Relaxed surfaces of TlAlSi3P4 (Cm)

Miller indices refer to the conventional cell with roughly a = 14.1 Å, b = 3.6 Å, c = 7.6 Å, beta = 89.5°. A slab's termination, or an adsorbate's site, needn't be the most stable one. Unless it was free, the lattice is the bulk crystal's, which may come from another functional.

A (010) slab (6 Al, 24 P, 18 Si and 6 Tl atoms), relaxed in r2SCAN+rVV10 with the first 18 atoms held:
54
Lattice="7.5817 0 0 0.1326 14.0837 0 0 0 23.3951" pbc="T T F"
P 2.461 0.184 10.798
Si 6.495 2 10.798
Si 0.455 3.776 10.798
Tl 4.029 5.066 10.798
P 7.061 5.854 10.798
Al 2.979 8.61 10.798
P 5.252 9.402 10.798
P 1.863 10.696 10.798
Si 0.355 14.049 10.798
Al 2.912 1.569 12.597
P 5.185 2.36 12.597
P 1.797 3.654 12.597
Si 0.288 7.007 12.597
P 2.528 7.226 12.597
Si 6.561 9.042 12.597
Si 0.521 10.818 12.597
Tl 4.095 12.108 12.597
P 7.128 12.896 12.597
P 1.459 10.618 6.942
P 2.514 0.308 6.975
Si 6.511 1.832 7.027
Tl 4.091 4.908 7.221
P 6.984 5.775 7.173
P 5.129 9.753 7.225
Al 2.949 9.032 7.645
Tl 3.671 12.029 7.608
Si 0.433 0.21 7.687
Si 0.055 3.78 7.663
P 5.271 2.268 8.909
Si 0.154 7 8.913
P 2.444 7.202 8.903
Al 2.962 1.529 8.967
P 1.816 3.643 9.008
Si 6.473 9.15 8.955
Si 0.55 10.826 8.961
P 7.08 12.87 9.021
Si 6.407 2.108 14.44
Si 0.483 3.784 14.434
P 7.014 5.828 14.374
Al 3.028 8.57 14.428
P 1.882 10.685 14.387
P 2.378 0.16 14.492
P 5.337 9.31 14.486
Si 0.221 14.042 14.483
Al 2.883 1.99 15.75
Si 0.5 7.252 15.708
Si 0.122 10.822 15.732
Tl 3.604 4.987 15.787
P 5.063 2.711 16.17
Tl 4.158 11.949 16.174
P 7.05 12.817 16.222
P 2.581 7.35 16.42
Si 6.577 8.873 16.368
P 1.393 3.576 16.453

A (100) slab (2 Al, 8 P, 6 Si and 2 Tl atoms), relaxed in r2SCAN+rVV10 with the first 7 atoms held:
18
Lattice="3.598 0 0 0 7.5817 0 0 0 27.1935" pbc="T T F"
Si 0 7.36 11.011
P 1.799 0.587 12.163
Tl 1.799 3.619 12.952
Si 1.799 7.193 14.242
P 0 5.851 14.364
P 0 2.463 15.658
Si 1.799 1.153 16.018
P 1.799 5.538 6.845
Si 0 6.364 7.949
P 1.799 2.057 8.235
Si 0 0.916 8.943
Al 1.799 4.321 8.915
P 0 5.225 10.133
Al 0 4.733 16.501
P 1.799 5.26 17.851
Si 1.799 7.565 18.118
P 0 0.629 19.285
Tl 0 3.575 19.899

A (010) slab (9 Al, 36 P, 27 Si and 9 Tl atoms), relaxed in r2SCAN+rVV10 with the first 27 atoms held:
81
Lattice="7.5817 0 0 0.1326 14.0837 0 0 0 28.7921" pbc="T T F"
Al 2.912 1.569 12.597
P 5.185 2.36 12.597
P 1.797 3.654 12.597
Si 0.288 7.007 12.597
P 2.528 7.226 12.597
Si 6.561 9.042 12.597
Si 0.521 10.818 12.597
Tl 4.095 12.108 12.597
P 7.128 12.896 12.597
P 2.461 0.184 14.396
Si 6.495 2 14.396
Si 0.455 3.776 14.396
Tl 4.029 5.066 14.396
P 7.061 5.854 14.396
Al 2.979 8.61 14.396
P 5.252 9.402 14.396
P 1.863 10.696 14.396
Si 0.355 14.049 14.396
Al 2.912 1.569 16.195
P 5.185 2.36 16.195
P 1.797 3.654 16.195
Si 0.288 7.007 16.195
P 2.528 7.226 16.195
Si 6.561 9.042 16.195
Si 0.521 10.818 16.195
Tl 4.095 12.108 16.195
P 7.128 12.896 16.195
P 2.477 0.339 6.961
P 1.399 10.641 6.953
Si 6.497 1.881 7.059
Tl 4.081 4.892 7.219
P 6.948 5.809 7.193
P 5.078 9.791 7.265
Tl 3.604 12.058 7.649
Si 0.408 0.245 7.703
Si 0.05 3.828 7.685
Al 2.897 9.062 7.653
P 5.241 2.298 8.933
Si 0.114 7.048 8.924
P 2.409 7.2 8.873
Al 2.929 1.55 8.961
P 1.811 3.682 9.028
Si 6.407 9.194 9.007
Si 0.5 10.848 8.976
P 7.055 12.907 9.043
P 2.481 0.17 10.769
Si 6.493 2.018 10.798
Si 0.447 3.817 10.82
P 7.046 5.896 10.812
Al 2.945 8.587 10.761
P 1.86 10.703 10.771
Si 0.359 14.07 10.819
Tl 4.041 5.09 10.854
P 5.197 9.431 10.869
Tl 4.041 5.09 17.938
P 5.197 9.431 17.923
P 2.481 0.17 18.023
Si 6.493 2.018 17.995
Si 0.447 3.817 17.972
P 7.046 5.896 17.98
Al 2.945 8.587 18.032
P 1.86 10.703 18.021
Si 0.359 14.07 17.973
P 7.055 12.907 19.749
Al 2.929 1.55 19.831
P 1.811 3.682 19.764
Si 6.407 9.194 19.785
Si 0.5 10.848 19.817
P 5.241 2.298 19.859
Si 0.114 7.048 19.869
P 2.409 7.2 19.919
Si 0.408 0.245 21.089
Si 0.05 3.828 21.107
Al 2.897 9.062 21.14
Tl 3.604 12.058 21.143
P 5.078 9.791 21.527
Tl 4.081 4.892 21.573
P 6.948 5.809 21.599
Si 6.497 1.881 21.733
P 2.477 0.339 21.831
P 1.399 10.641 21.84
